Relaxed structures from a DFT study of gaseous AsH2(OH); name: hydroxyarsine

They can include metastable forms and fragments. An ion may have rearranged or come apart. Learned potentials proposed many of the starting structures.

The neutral form of AsH2(OH) (1 As, 3 H and 1 O atoms, singlet), relaxed in ωB97X-D3(BJ):
5
pbc="F F F"
As -0.789 -0.039 0.466
H 0.366 -0.355 1.415
H -0.339 1.417 0.353
O -0.071 -0.663 -1.055
H 0.833 -0.36 -1.179

The cation of AsH2(OH) (1 As, 3 H and 1 O atoms, charge +1, doublet), relaxed in ωB97X-D3(BJ):
5
pbc="F F F"
As -0.572 -0.081 0.345
H 0.3 -0.444 1.523
H -1.083 1.326 0.444
O 0.374 -0.029 -1.076
H 0.98 -0.772 -1.236

The anion of AsH2(OH) (1 As, 3 H and 1 O atoms, charge -1, doublet), relaxed in ωB97X-D3(BJ):
5
pbc="F F F"
As -0.443 -0.476 -0.686
H -1.058 -1.069 0.574
H 0.862 -1.248 -0.536
O 0.327 1.014 0.617
H 0.312 1.78 0.03
